Relaxed crystal structures

Y3BiO6 (R-3), relaxed in r2SCANh:
{"group": "R-3", "cell": {"a": 9.669, "c": 11.462}, "sites": [["Y", "18f", 0.0386, 0.2648, 0.2101], ["Bi", "3a", 0, 0, 0], ["Bi", "3b", 0, 0, 0.5], ["O", "18f", 0.0233, 0.2251, 0.4017], ["O", "18f", 0.028, 0.1891, 0.8626]]}

Y17Bi6GaO36 (P1), relaxed in r2SCANh:
{"group": "P1", "cell": {"a": 9.64, "b": 9.583, "c": 11.367, "alpha": 89.49, "beta": 89.85, "gamma": 60.19}, "sites": [["Ga", "1a", 0.6716, 0.903, 0.5395], ["Y", "1a", 0.2909, 0.112, 0.4609], ["Y", "1a", 0.3914, 0.7023, 0.5406], ["Y", "1a", 0.5998, 0.2865, 0.4585], ["Y", "1a", 0.888, 0.4079, 0.5426], ["Y", "1a", 0.1006, 0.6044, 0.4558], ["Y", "1a", 0.3728, 0.5603, 0.8827], ["Y", "1a", 0.9679, 0.7728, 0.7827], ["Y", "1a", 0.0684, 0.3692, 0.8753], ["Y", "1a", 0.263, 0.9587, 0.7872], ["Y", "1a", 0.5633, 0.0661, 0.8675], ["Y", "1a", 0.7741, 0.264, 0.7885], ["Y", "1a", 0.0392, 0.2251, 0.2145], ["Y", "1a", 0.6327, 0.4414, 0.1324], ["Y", "1a", 0.7316, 0.0313, 0.2143], ["Y", "1a", 0.9302, 0.6265, 0.1179], ["Y", "1a", 0.2263, 0.7356, 0.2075], ["Y", "1a", 0.4404, 0.9312, 0.1166], ["Bi", "1a", -0.0071, 0.0065, 0.0013], ["Bi", "1a", 0.003, -0.008, 0.5039], ["Bi", "1a", 0.6678, 0.6816, 0.3391], ["Bi", "1a", 0.6704, 0.6635, 0.8221], ["Bi", "1a", 0.3298, 0.3459, 0.667], ["Bi", "1a", 0.3363, 0.3302, 0.1667], ["O", "1a", 0.0267, 0.2039, 0.4062], ["O", "1a", 1.0684, 0.7689, 0.6099], ["O", "1a", 0.7462, -0.008, 0.4132], ["O", "1a", 0.21, 0.9808, 0.5932], ["O", "1a", 0.1932, 0.7923, 0.3949], ["O", "1a", 0.792, 0.2353, 0.5988], ["O", "1a", 0.3661, 0.4876, 0.505], ["O", "1a", 0.6382, 0.5101, 0.4594], ["O", "1a", 0.1414, 0.3668, 0.5325], ["O", "1a", 0.8455, 0.6634, 0.4953], ["O", "1a", 0.4904, 0.1439, 0.5467], ["O", "1a", 0.505, 0.8612, 0.4876], ["O", "1a", 0.7067, 0.8741, 0.7031], ["O", "1a", 0.6508, 0.4744, 0.9341], ["O", "1a", 0.4285, 0.6858, 0.7318], ["O", "1a", 0.8779, 0.6465, 0.9235], ["O", "1a", 0.8682, 0.4409, 0.7351], ["O", "1a", 0.4658, 0.8937, 0.9233], ["O", "1a", 0.0322, 0.1568, 0.8543], ["O", "1a", 0.3068, 0.1735, 0.7894], ["O", "1a", 0.8129, 0.0221, 0.8555], ["O", "1a", 0.524, 0.3067, 0.8088], ["O", "1a", 0.1603, 0.8146, 0.8799], ["O", "1a", 0.1731, 0.5222, 0.822], ["O", "1a", 0.3687, 0.5319, 0.0753], ["O", "1a", 0.3165, 0.1238, 0.2664], ["O", "1a", 0.0993, 0.3554, 0.0666], ["O", "1a", 0.5553, 0.2988, 0.2663], ["O", "1a", 0.5319, 0.1134, 0.0628], ["O", "1a", 0.1269, 0.5618, 0.2632], ["O", "1a", 0.6946, 0.8256, 0.1778], ["O", "1a", 0.972, 0.8389, 0.1332], ["O", "1a", 0.4808, 0.6965, 0.2071], ["O", "1a", 0.1892, 0.9713, 0.1293], ["O", "1a", 0.8287, 0.4819, 0.2095], ["O", "1a", 0.8376, 0.1898, 0.1574]]}

Y17Bi6SbO36 (P1), relaxed in r2SCANh:
{"group": "P1", "cell": {"a": 9.664, "b": 9.659, "c": 11.485, "alpha": 90.36, "beta": 90.13, "gamma": 60.31}, "sites": [["Sb", "1a", 0.6751, 0.9126, 0.5559], ["Y", "1a", 0.2867, 0.1047, 0.4654], ["Y", "1a", 0.3937, 0.6982, 0.5458], ["Y", "1a", 0.6036, 0.2956, 0.4483], ["Y", "1a", 0.8933, 0.3939, 0.5438], ["Y", "1a", 0.1119, 0.5882, 0.4551], ["Y", "1a", 0.372, 0.5597, 0.8827], ["Y", "1a", 0.9709, 0.7671, 0.7898], ["Y", "1a", 0.065, 0.3685, 0.8773], ["Y", "1a", 0.2663, 0.9579, 0.7858], ["Y", "1a", 0.5574, 0.07, 0.8788], ["Y", "1a", 0.7722, 0.2617, 0.7883], ["Y", "1a", 0.0365, 0.2261, 0.2168], ["Y", "1a", 0.6253, 0.448, 0.1271], ["Y", "1a", 0.7383, 0.0418, 0.1991], ["Y", "1a", 0.9303, 0.6288, 0.1217], ["Y", "1a", 0.2246, 0.739, 0.2093], ["Y", "1a", 0.4404, 0.932, 0.1248], ["Bi", "1a", 0.0034, 0.0045, -0.0025], ["Bi", "1a", -0.0057, -0.011, 0.5027], ["Bi", "1a", 0.672, 0.6744, 0.3392], ["Bi", "1a", 0.6664, 0.6602, 0.8324], ["Bi", "1a", 0.3322, 0.3431, 0.6727], ["Bi", "1a", 0.3328, 0.3356, 0.1667], ["O", "1a", 0.0276, 0.188, 0.4104], ["O", "1a", 1.0426, 0.7494, 0.6102], ["O", "1a", 0.7884, 0.0551, 0.3775], ["O", "1a", 0.2183, 0.9707, 0.5976], ["O", "1a", 0.1941, 0.7855, 0.4], ["O", "1a", 0.7834, 0.2358, 0.5998], ["O", "1a", 0.3671, 0.4847, 0.5117], ["O", "1a", 0.6384, 0.5096, 0.4608], ["O", "1a", 0.1518, 0.3481, 0.5429], ["O", "1a", 0.8783, 0.6001, 0.4523], ["O", "1a", 0.501, 0.1398, 0.5361], ["O", "1a", 0.5093, 0.8576, 0.516], ["O", "1a", 0.6816, 0.8839, 0.7263], ["O", "1a", 0.6456, 0.4758, 0.9333], ["O", "1a", 0.4357, 0.68, 0.7348], ["O", "1a", 0.8846, 0.641, 0.928], ["O", "1a", 0.8623, 0.4444, 0.7367], ["O", "1a", 0.4592, 0.8963, 0.9313], ["O", "1a", 0.0309, 0.1573, 0.8491], ["O", "1a", 0.3082, 0.173, 0.793], ["O", "1a", 0.8136, 0.0226, 0.8637], ["O", "1a", 0.5241, 0.3042, 0.816], ["O", "1a", 0.1623, 0.8097, 0.8694], ["O", "1a", 0.1759, 0.5147, 0.817], ["O", "1a", 0.36, 0.5323, 0.0713], ["O", "1a", 0.3111, 0.1301, 0.2744], ["O", "1a", 0.088, 0.3565, 0.0686], ["O", "1a", 0.5461, 0.3166, 0.256], ["O", "1a", 0.5291, 0.1117, 0.0675], ["O", "1a", 0.1323, 0.5633, 0.2595], ["O", "1a", 0.6999, 0.8278, 0.1879], ["O", "1a", 0.976, 0.8388, 0.1241], ["O", "1a", 0.4763, 0.6977, 0.1958], ["O", "1a", 0.1875, 0.976, 0.141], ["O", "1a", 0.8202, 0.4873, 0.216], ["O", "1a", 0.8366, 0.1997, 0.1351]]}

Y17Bi6InO36 (P1), relaxed in r2SCANh:
{"group": "P1", "cell": {"a": 9.658, "b": 9.639, "c": 11.434, "alpha": 89.88, "beta": 90.01, "gamma": 60.03}, "sites": [["In", "1a", 0.6899, 0.8973, 0.5412], ["Y", "1a", 0.289, 0.1118, 0.4566], ["Y", "1a", 0.3992, 0.7037, 0.5382], ["Y", "1a", 0.5989, 0.2921, 0.456], ["Y", "1a", 0.8899, 0.4049, 0.545], ["Y", "1a", 0.1034, 0.6015, 0.4578], ["Y", "1a", 0.3719, 0.5608, 0.8791], ["Y", "1a", 0.963, 0.7747, 0.7874], ["Y", "1a", 0.0689, 0.3702, 0.8738], ["Y", "1a", 0.2639, 0.9598, 0.7859], ["Y", "1a", 0.5598, 0.0672, 0.8746], ["Y", "1a", 0.7729, 0.2637, 0.7905], ["Y", "1a", 0.037, 0.228, 0.2103], ["Y", "1a", 0.6292, 0.4405, 0.1261], ["Y", "1a", 0.7336, 0.0353, 0.2097], ["Y", "1a", 0.9306, 0.6273, 0.1183], ["Y", "1a", 0.2252, 0.7349, 0.2107], ["Y", "1a", 0.4392, 0.9315, 0.1217], ["Bi", "1a", 0.0009, 0.0013, 0.0004], ["Bi", "1a", -0.0006, -0.0045, 0.5004], ["Bi", "1a", 0.6725, 0.6703, 0.3339], ["Bi", "1a", 0.6679, 0.6645, 0.8281], ["Bi", "1a", 0.3352, 0.3375, 0.667], ["Bi", "1a", 0.3335, 0.3318, 0.1667], ["O", "1a", 0.0234, 0.2142, 0.4007], ["O", "1a", 1.0107, 0.7961, 0.6028], ["O", "1a", 0.7668, 0.0066, 0.4044], ["O", "1a", 0.2196, 0.9766, 0.5931], ["O", "1a", 0.1946, 0.7818, 0.4002], ["O", "1a", 0.7917, 0.2315, 0.5996], ["O", "1a", 0.3636, 0.492, 0.5151], ["O", "1a", 0.6397, 0.507, 0.4622], ["O", "1a", 0.1444, 0.3632, 0.5365], ["O", "1a", 0.8517, 0.6505, 0.4939], ["O", "1a", 0.4923, 0.1427, 0.5347], ["O", "1a", 0.5017, 0.8572, 0.466], ["O", "1a", 0.6944, 0.8726, 0.7248], ["O", "1a", 0.6455, 0.471, 0.9322], ["O", "1a", 0.4361, 0.6868, 0.7304], ["O", "1a", 0.8859, 0.6429, 0.9264], ["O", "1a", 0.8642, 0.4427, 0.7368], ["O", "1a", 0.4601, 0.8954, 0.9294], ["O", "1a", 0.0305, 0.1591, 0.8552], ["O", "1a", 0.3068, 0.1724, 0.7933], ["O", "1a", 0.812, 0.0245, 0.8658], ["O", "1a", 0.5237, 0.3042, 0.8121], ["O", "1a", 0.1609, 0.812, 0.8674], ["O", "1a", 0.1722, 0.5224, 0.8089], ["O", "1a", 0.3609, 0.5399, 0.0712], ["O", "1a", 0.3116, 0.1337, 0.2638], ["O", "1a", 0.1083, 0.3546, 0.0651], ["O", "1a", 0.5591, 0.3032, 0.2647], ["O", "1a", 0.529, 0.1128, 0.0674], ["O", "1a", 0.1227, 0.5626, 0.2657], ["O", "1a", 0.6937, 0.8272, 0.1847], ["O", "1a", 0.9725, 0.8387, 0.1317], ["O", "1a", 0.4818, 0.6937, 0.2096], ["O", "1a", 0.1907, 0.9693, 0.1402], ["O", "1a", 0.8271, 0.4785, 0.193], ["O", "1a", 0.8375, 0.1886, 0.1426]]}

Y17Bi6InO36 (P1), relaxed in HSEsol:
{"group": "P1", "cell": {"a": 9.582, "b": 9.565, "c": 11.353, "alpha": 89.89, "beta": 90.02, "gamma": 60.03}, "sites": [["In", "1a", 0.6912, 0.8969, 0.5415], ["Y", "1a", 0.2893, 0.1115, 0.4565], ["Y", "1a", 0.3995, 0.704, 0.5386], ["Y", "1a", 0.5991, 0.2922, 0.4561], ["Y", "1a", 0.8903, 0.4045, 0.545], ["Y", "1a", 0.1039, 0.6014, 0.4577], ["Y", "1a", 0.3721, 0.5608, 0.879], ["Y", "1a", 0.963, 0.7747, 0.7874], ["Y", "1a", 0.0688, 0.3706, 0.8742], ["Y", "1a", 0.2639, 0.9599, 0.7862], ["Y", "1a", 0.5598, 0.0672, 0.8748], ["Y", "1a", 0.7731, 0.2638, 0.7904], ["Y", "1a", 0.0374, 0.2279, 0.2103], ["Y", "1a", 0.6292, 0.4406, 0.1259], ["Y", "1a", 0.7335, 0.0357, 0.2098], ["Y", "1a", 0.9308, 0.6274, 0.1185], ["Y", "1a", 0.2255, 0.7348, 0.2108], ["Y", "1a", 0.4394, 0.9316, 0.1217], ["Bi", "1a", 0.0007, 0.0012, 0.0005], ["Bi", "1a", -0.0009, -0.0041, 0.5002], ["Bi", "1a", 0.6725, 0.6702, 0.3341], ["Bi", "1a", 0.6677, 0.6648, 0.8282], ["Bi", "1a", 0.3351, 0.3372, 0.6671], ["Bi", "1a", 0.3333, 0.3321, 0.1667], ["O", "1a", 0.0238, 0.2135, 0.4009], ["O", "1a", 1.0075, 0.7968, 0.602], ["O", "1a", 0.7669, 0.0078, 0.4047], ["O", "1a", 0.2203, 0.9762, 0.5932], ["O", "1a", 0.1955, 0.7803, 0.4006], ["O", "1a", 0.7928, 0.231, 0.5992], ["O", "1a", 0.3637, 0.492, 0.5165], ["O", "1a", 0.6396, 0.507, 0.4631], ["O", "1a", 0.1445, 0.3632, 0.5355], ["O", "1a", 0.8519, 0.65, 0.4928], ["O", "1a", 0.4927, 0.1426, 0.5345], ["O", "1a", 0.5021, 0.8571, 0.4662], ["O", "1a", 0.6942, 0.8721, 0.7253], ["O", "1a", 0.6449, 0.4707, 0.9318], ["O", "1a", 0.4364, 0.6876, 0.731], ["O", "1a", 0.8869, 0.6427, 0.9265], ["O", "1a", 0.865, 0.4416, 0.7369], ["O", "1a", 0.4609, 0.8951, 0.9292], ["O", "1a", 0.0303, 0.1592, 0.8563], ["O", "1a", 0.3065, 0.1724, 0.7944], ["O", "1a", 0.8117, 0.0249, 0.8651], ["O", "1a", 0.5236, 0.3043, 0.8115], ["O", "1a", 0.161, 0.8119, 0.8668], ["O", "1a", 0.1723, 0.5225, 0.8087], ["O", "1a", 0.3609, 0.5396, 0.0713], ["O", "1a", 0.3111, 0.1335, 0.2636], ["O", "1a", 0.1083, 0.3554, 0.0657], ["O", "1a", 0.5598, 0.3034, 0.2647], ["O", "1a", 0.5296, 0.1118, 0.0676], ["O", "1a", 0.1239, 0.5622, 0.2654], ["O", "1a", 0.6939, 0.8272, 0.1855], ["O", "1a", 0.9724, 0.8388, 0.1329], ["O", "1a", 0.4817, 0.6939, 0.2089], ["O", "1a", 0.1907, 0.9695, 0.1399], ["O", "1a", 0.8273, 0.4784, 0.1929], ["O", "1a", 0.8378, 0.1886, 0.1422]]}

LaY17Bi6O36 (P1), relaxed in r2SCANh:
{"group": "P1", "cell": {"a": 9.699, "b": 9.683, "c": 11.487, "alpha": 90.05, "beta": 89.8, "gamma": 60.04}, "sites": [["La", "1a", 0.7017, 0.8935, 0.5404], ["Y", "1a", 0.2889, 0.11, 0.4512], ["Y", "1a", 0.3985, 0.7075, 0.5444], ["Y", "1a", 0.5976, 0.2996, 0.4544], ["Y", "1a", 0.8921, 0.4015, 0.5454], ["Y", "1a", 0.1107, 0.594, 0.4573], ["Y", "1a", 0.3727, 0.5585, 0.8732], ["Y", "1a", 0.9646, 0.771, 0.7895], ["Y", "1a", 0.0693, 0.3719, 0.8773], ["Y", "1a", 0.2664, 0.9625, 0.791], ["Y", "1a", 0.5601, 0.0689, 0.8807], ["Y", "1a", 0.7745, 0.2634, 0.7909], ["Y", "1a", 0.0359, 0.2272, 0.2064], ["Y", "1a", 0.6261, 0.44, 0.1184], ["Y", "1a", 0.736, 0.0405, 0.2091], ["Y", "1a", 0.9324, 0.6286, 0.1243], ["Y", "1a", 0.2259, 0.7356, 0.21], ["Y", "1a", 0.4396, 0.932, 0.1262], ["Bi", "1a", 0.0028, -0.0048, -0.0014], ["Bi", "1a", 0.0001, 0.0015, 0.5], ["Bi", "1a", 0.6657, 0.6581, 0.3297], ["Bi", "1a", 0.6656, 0.6671, 0.8378], ["Bi", "1a", 0.3353, 0.3275, 0.6659], ["Bi", "1a", 0.3307, 0.3352, 0.1655], ["O", "1a", 0.0185, 0.2045, 0.3996], ["O", "1a", 0.9834, 0.7918, 0.5975], ["O", "1a", 0.7855, 0.0337, 0.3983], ["O", "1a", 0.232, 0.9793, 0.6002], ["O", "1a", 0.2028, 0.7708, 0.4014], ["O", "1a", 0.7994, 0.2206, 0.5991], ["O", "1a", 0.3592, 0.4951, 0.5362], ["O", "1a", 0.6358, 0.5078, 0.4807], ["O", "1a", 0.1429, 0.3606, 0.534], ["O", "1a", 0.8615, 0.6289, 0.4625], ["O", "1a", 0.4861, 0.1514, 0.5082], ["O", "1a", 0.4939, 0.854, 0.4539], ["O", "1a", 0.6897, 0.8685, 0.7427], ["O", "1a", 0.6397, 0.4645, 0.9283], ["O", "1a", 0.4503, 0.6929, 0.7364], ["O", "1a", 0.9026, 0.6416, 0.9335], ["O", "1a", 0.868, 0.441, 0.7366], ["O", "1a", 0.4645, 0.8907, 0.935], ["O", "1a", 0.027, 0.1613, 0.8668], ["O", "1a", 0.3055, 0.1722, 0.8108], ["O", "1a", 0.8132, 0.0272, 0.8651], ["O", "1a", 0.5238, 0.3031, 0.8043], ["O", "1a", 0.1635, 0.8074, 0.8535], ["O", "1a", 0.1758, 0.5169, 0.7948], ["O", "1a", 0.3527, 0.5388, 0.064], ["O", "1a", 0.3017, 0.1397, 0.2607], ["O", "1a", 0.1131, 0.3571, 0.0688], ["O", "1a", 0.5625, 0.3145, 0.2637], ["O", "1a", 0.5396, 0.1022, 0.071], ["O", "1a", 0.1355, 0.5541, 0.2641], ["O", "1a", 0.6934, 0.8272, 0.2058], ["O", "1a", 0.9703, 0.8393, 0.1415], ["O", "1a", 0.4772, 0.694, 0.1928], ["O", "1a", 0.1884, 0.9725, 0.14], ["O", "1a", 0.8267, 0.4759, 0.1844], ["O", "1a", 0.8389, 0.1868, 0.1273]]}

Y17Bi6ScO36 (P1), relaxed in r2SCANh:
{"group": "P1", "cell": {"a": 9.638, "b": 9.637, "c": 11.429, "alpha": 89.95, "beta": 90.12, "gamma": 59.95}, "sites": [["Sc", "1a", 0.6988, 0.8944, 0.5446], ["Y", "1a", 0.2971, 0.1067, 0.4594], ["Y", "1a", 0.4035, 0.703, 0.5404], ["Y", "1a", 0.5991, 0.2903, 0.4562], ["Y", "1a", 0.8924, 0.4031, 0.543], ["Y", "1a", 0.1028, 0.6018, 0.4572], ["Y", "1a", 0.371, 0.5605, 0.8792], ["Y", "1a", 0.9594, 0.7763, 0.7868], ["Y", "1a", 0.0687, 0.3708, 0.8737], ["Y", "1a", 0.2635, 0.9601, 0.7868], ["Y", "1a", 0.5596, 0.0671, 0.8742], ["Y", "1a", 0.7729, 0.2645, 0.7896], ["Y", "1a", 0.0395, 0.2267, 0.212], ["Y", "1a", 0.6297, 0.4412, 0.1269], ["Y", "1a", 0.7345, 0.0354, 0.2104], ["Y", "1a", 0.9314, 0.6271, 0.1193], ["Y", "1a", 0.2261, 0.7343, 0.2109], ["Y", "1a", 0.4402, 0.9302, 0.1211], ["Bi", "1a", -0.0004, 0.0022, 0.0007], ["Bi", "1a", -0.0025, -0.002, 0.4981], ["Bi", "1a", 0.6711, 0.6728, 0.3355], ["Bi", "1a", 0.6672, 0.665, 0.8282], ["Bi", "1a", 0.3368, 0.3354, 0.6667], ["Bi", "1a", 0.3349, 0.3308, 0.167], ["O", "1a", 0.027, 0.2084, 0.4023], ["O", "1a", 0.9788, 0.8064, 0.5973], ["O", "1a", 0.7669, 0.0097, 0.4038], ["O", "1a", 0.2212, 0.9736, 0.5945], ["O", "1a", 0.1983, 0.7783, 0.4019], ["O", "1a", 0.7941, 0.2297, 0.5982], ["O", "1a", 0.3636, 0.4928, 0.5205], ["O", "1a", 0.641, 0.5056, 0.4614], ["O", "1a", 0.1466, 0.3621, 0.5338], ["O", "1a", 0.8506, 0.6484, 0.4846], ["O", "1a", 0.5015, 0.1369, 0.5368], ["O", "1a", 0.5133, 0.8568, 0.4799], ["O", "1a", 0.6911, 0.8724, 0.7231], ["O", "1a", 0.6463, 0.4705, 0.9332], ["O", "1a", 0.4363, 0.6853, 0.7321], ["O", "1a", 0.8866, 0.6441, 0.9266], ["O", "1a", 0.8658, 0.4422, 0.735], ["O", "1a", 0.4622, 0.8933, 0.9288], ["O", "1a", 0.0295, 0.1599, 0.8564], ["O", "1a", 0.3058, 0.1722, 0.7961], ["O", "1a", 0.8106, 0.0258, 0.8631], ["O", "1a", 0.5232, 0.3054, 0.8115], ["O", "1a", 0.1594, 0.8126, 0.8668], ["O", "1a", 0.1711, 0.5239, 0.8047], ["O", "1a", 0.3596, 0.5355, 0.0713], ["O", "1a", 0.3163, 0.1273, 0.2665], ["O", "1a", 0.1063, 0.3548, 0.0656], ["O", "1a", 0.5574, 0.3051, 0.2647], ["O", "1a", 0.5297, 0.1129, 0.0669], ["O", "1a", 0.1243, 0.5626, 0.2662], ["O", "1a", 0.6956, 0.8269, 0.1847], ["O", "1a", 0.9735, 0.8385, 0.1323], ["O", "1a", 0.4794, 0.6943, 0.2039], ["O", "1a", 0.1899, 0.9701, 0.1384], ["O", "1a", 0.8284, 0.4796, 0.1998], ["O", "1a", 0.8387, 0.1895, 0.1444]]}

LuY17Bi6O36 (P1), relaxed in r2SCANh:
{"group": "P1", "cell": {"a": 9.657, "b": 9.66, "c": 11.452, "alpha": 89.97, "beta": 90.04, "gamma": 59.97}, "sites": [["Lu", "1a", 0.7048, 0.8928, 0.5441], ["Y", "1a", 0.2961, 0.1064, 0.4577], ["Y", "1a", 0.4027, 0.7046, 0.5433], ["Y", "1a", 0.5982, 0.2936, 0.4571], ["Y", "1a", 0.893, 0.4022, 0.5431], ["Y", "1a", 0.1059, 0.5993, 0.4566], ["Y", "1a", 0.3715, 0.5599, 0.8777], ["Y", "1a", 0.9606, 0.7746, 0.7893], ["Y", "1a", 0.0684, 0.3718, 0.8766], ["Y", "1a", 0.2642, 0.9614, 0.7896], ["Y", "1a", 0.5595, 0.0684, 0.8759], ["Y", "1a", 0.7735, 0.265, 0.7897], ["Y", "1a", 0.039, 0.2261, 0.211], ["Y", "1a", 0.6287, 0.4406, 0.1244], ["Y", "1a", 0.7349, 0.0378, 0.2108], ["Y", "1a", 0.9313, 0.6281, 0.1227], ["Y", "1a", 0.2263, 0.7351, 0.2104], ["Y", "1a", 0.4405, 0.9311, 0.1224], ["Bi", "1a", -0.0008, 0.0009, 0.0004], ["Bi", "1a", -0.0007, -0.0003, 0.5], ["Bi", "1a", 0.6671, 0.6689, 0.3343], ["Bi", "1a", 0.6668, 0.6666, 0.8318], ["Bi", "1a", 0.3334, 0.3341, 0.6668], ["Bi", "1a", 0.3339, 0.3327, 0.1671], ["O", "1a", 0.0242, 0.2021, 0.4021], ["O", "1a", 0.9747, 0.8007, 0.598], ["O", "1a", 0.7723, 0.0196, 0.403], ["O", "1a", 0.2238, 0.9761, 0.5979], ["O", "1a", 0.2017, 0.7755, 0.4019], ["O", "1a", 0.7979, 0.2261, 0.5982], ["O", "1a", 0.3618, 0.4942, 0.528], ["O", "1a", 0.6392, 0.5053, 0.4686], ["O", "1a", 0.1447, 0.3615, 0.5285], ["O", "1a", 0.8539, 0.6417, 0.4737], ["O", "1a", 0.4969, 0.1421, 0.5328], ["O", "1a", 0.5087, 0.8559, 0.4751], ["O", "1a", 0.6897, 0.8691, 0.7322], ["O", "1a", 0.6442, 0.4655, 0.9323], ["O", "1a", 0.4399, 0.689, 0.7348], ["O", "1a", 0.8897, 0.6442, 0.9309], ["O", "1a", 0.8687, 0.4415, 0.7347], ["O", "1a", 0.465, 0.8917, 0.9308], ["O", "1a", 0.0281, 0.1611, 0.8619], ["O", "1a", 0.3051, 0.1723, 0.803], ["O", "1a", 0.8104, 0.028, 0.8618], ["O", "1a", 0.5221, 0.306, 0.8047], ["O", "1a", 0.1605, 0.8117, 0.8641], ["O", "1a", 0.1715, 0.5234, 0.8053], ["O", "1a", 0.3572, 0.5344, 0.0695], ["O", "1a", 0.3122, 0.1292, 0.2658], ["O", "1a", 0.1075, 0.3564, 0.0682], ["O", "1a", 0.5579, 0.309, 0.2655], ["O", "1a", 0.5341, 0.1096, 0.0678], ["O", "1a", 0.1303, 0.5593, 0.2654], ["O", "1a", 0.6948, 0.8278, 0.1934], ["O", "1a", 0.9723, 0.8388, 0.137], ["O", "1a", 0.4777, 0.6947, 0.1969], ["O", "1a", 0.1891, 0.9718, 0.1369], ["O", "1a", 0.828, 0.4782, 0.1981], ["O", "1a", 0.8389, 0.1893, 0.14]]}

Y17Bi6AlO36 (P1), relaxed in r2SCANh:
{"group": "P1", "cell": {"a": 9.667, "b": 9.608, "c": 11.29, "alpha": 89.31, "beta": 89.96, "gamma": 60.7}, "sites": [["Al", "1a", 0.6359, 0.9497, 0.549], ["Y", "1a", 0.2867, 0.1106, 0.463], ["Y", "1a", 0.3948, 0.7025, 0.5426], ["Y", "1a", 0.5973, 0.2924, 0.4613], ["Y", "1a", 0.8952, 0.396, 0.5393], ["Y", "1a", 0.1109, 0.593, 0.4512], ["Y", "1a", 0.3688, 0.5631, 0.8829], ["Y", "1a", 0.9625, 0.7763, 0.7828], ["Y", "1a", 0.0616, 0.3728, 0.8775], ["Y", "1a", 0.2592, 0.9612, 0.7905], ["Y", "1a", 0.5631, 0.0671, 0.8684], ["Y", "1a", 0.7732, 0.2636, 0.7881], ["Y", "1a", 0.038, 0.2263, 0.2146], ["Y", "1a", 0.6314, 0.4449, 0.1323], ["Y", "1a", 0.7292, 0.0326, 0.2186], ["Y", "1a", 0.9284, 0.6281, 0.1223], ["Y", "1a", 0.2306, 0.7351, 0.2048], ["Y", "1a", 0.4424, 0.9288, 0.1182], ["Bi", "1a", -0.0111, 0.0067, 0.0042], ["Bi", "1a", 0.0024, -0.0171, 0.502], ["Bi", "1a", 0.6693, 0.6841, 0.3457], ["Bi", "1a", 0.6673, 0.6642, 0.8207], ["Bi", "1a", 0.3213, 0.3535, 0.6729], ["Bi", "1a", 0.3374, 0.33, 0.1644], ["O", "1a", 0.0295, 0.1965, 0.4065], ["O", "1a", 1.0614, 0.7621, 0.6066], ["O", "1a", 0.729, -0.0036, 0.4232], ["O", "1a", 0.2041, 0.9773, 0.5949], ["O", "1a", 0.2013, 0.786, 0.3944], ["O", "1a", 0.7988, 0.222, 0.5983], ["O", "1a", 0.3683, 0.4877, 0.51], ["O", "1a", 0.6384, 0.5086, 0.4697], ["O", "1a", 0.1478, 0.3572, 0.5366], ["O", "1a", 0.874, 0.617, 0.4562], ["O", "1a", 0.4817, 0.1556, 0.5537], ["O", "1a", 0.5093, 0.8705, 0.505], ["O", "1a", 0.7072, 0.8854, 0.6955], ["O", "1a", 0.6494, 0.4803, 0.9323], ["O", "1a", 0.4232, 0.6903, 0.7348], ["O", "1a", 0.8712, 0.6512, 0.9255], ["O", "1a", 0.8667, 0.4407, 0.734], ["O", "1a", 0.468, 0.8921, 0.9219], ["O", "1a", 0.0284, 0.1582, 0.8589], ["O", "1a", 0.3023, 0.1771, 0.7938], ["O", "1a", 0.8109, 0.0241, 0.8552], ["O", "1a", 0.5229, 0.309, 0.811], ["O", "1a", 0.1566, 0.8166, 0.8814], ["O", "1a", 0.1664, 0.5268, 0.8271], ["O", "1a", 0.37, 0.5264, 0.074], ["O", "1a", 0.3157, 0.1228, 0.269], ["O", "1a", 0.0898, 0.3619, 0.0694], ["O", "1a", 0.5523, 0.3011, 0.2677], ["O", "1a", 0.5424, 0.1041, 0.064], ["O", "1a", 0.1432, 0.5517, 0.2581], ["O", "1a", 0.697, 0.8241, 0.1867], ["O", "1a", 0.9705, 0.8398, 0.1426], ["O", "1a", 0.4779, 0.6969, 0.1931], ["O", "1a", 0.1875, 0.9757, 0.1274], ["O", "1a", 0.8235, 0.4869, 0.2172], ["O", "1a", 0.8357, 0.1924, 0.1584]]}
